Relaxed crystal structures

Ag2SO3 (P21/c), relaxed in r2SCAN+rVV10:
{"group": "P2_1/c", "cell": {"a": 4.557, "b": 7.968, "c": 10.171, "beta": 112.37}, "sites": [["Ag", "4e", 0.0726, 0.0226, 0.2051], ["Ag", "4e", 0.3584, 0.1127, 0.5617], ["S", "4e", 0.3237, 0.702, 0.6198], ["O", "4e", 0.1758, 0.6281, 0.1284], ["O", "4e", 0.318, 0.6893, 0.4699], ["O", "4e", 0.3293, 0.2138, 0.7829]]}

Ag2SO3 (P21/c), relaxed in r2SCAN:
{"group": "P2_1/c", "cell": {"a": 4.603, "b": 8.01, "c": 10.275, "beta": 111.87}, "sites": [["Ag", "4e", 0.0692, 0.0217, 0.2028], ["Ag", "4e", 0.365, 0.1129, 0.564], ["S", "4e", 0.3131, 0.7075, 0.6201], ["O", "4e", 0.1646, 0.6239, 0.1281], ["O", "4e", 0.3086, 0.6943, 0.4719], ["O", "4e", 0.346, 0.2195, 0.7841]]}

Rb3Se2S (P-62m), relaxed in r2SCAN+rVV10:
{"group": "P-62m", "cell": {"a": 9.096, "c": 6.134}, "sites": [["Rb", "3f", 0.2992, 0, 0], ["Rb", "3g", 0.6527, 0, 0.5], ["Se", "4h", "1/3", "2/3", 0.1968], ["S", "2e", 0, 0, 0.3267]]}

Na3Se2S (P-62m), relaxed in r2SCAN+rVV10:
{"group": "P-62m", "cell": {"a": 7.767, "c": 5.568}, "sites": [["Na", "3f", 0.303, 0, 0], ["Na", "3g", 0.6569, 0, 0.5], ["Se", "4h", "1/3", "2/3", 0.2173], ["S", "2e", 0, 0, 0.3076]]}

Ba3Se2S (P-3m1), relaxed in r2SCAN+rVV10:
{"group": "P-3m1", "cell": {"a": 4.621, "c": 11.323}, "sites": [["Ba", "2d", "1/3", "2/3", 0.1595], ["Ba", "1b", 0, 0, 0.5], ["Se", "2d", "1/3", "2/3", 0.6702], ["S", "1a", 0, 0, 0]]}

Zr2Se3S (Pm), relaxed in r2SCAN+rVV10:
{"group": "Pm", "cell": {"a": 6.509, "b": 3.759, "c": 6.127, "beta": 89.87}, "sites": [["Zr", "1a", 0, 0, 0], ["Zr", "1b", 0.4948, 0.5, 0.0056], ["S", "1a", 0.3298, 0, 0.23], ["Se", "1b", 0.831, 0.5, 0.2581], ["Se", "1a", 0.6644, 0, 0.7446], ["Se", "1b", 0.1649, 0.5, 0.7402]]}

K2SO3 (P-3m1), relaxed in r2SCAN+rVV10:
{"group": "P-3m1", "cell": {"a": 5.907, "c": 6.873}, "sites": [["K", "1a", 0, 0, 0], ["K", "1b", 0, 0, 0.5], ["K", "2d", "1/3", "2/3", 0.1716], ["S", "2d", "1/3", "2/3", 0.6774], ["O", "6i", 0.1966, 0.8034, 0.7674]]}
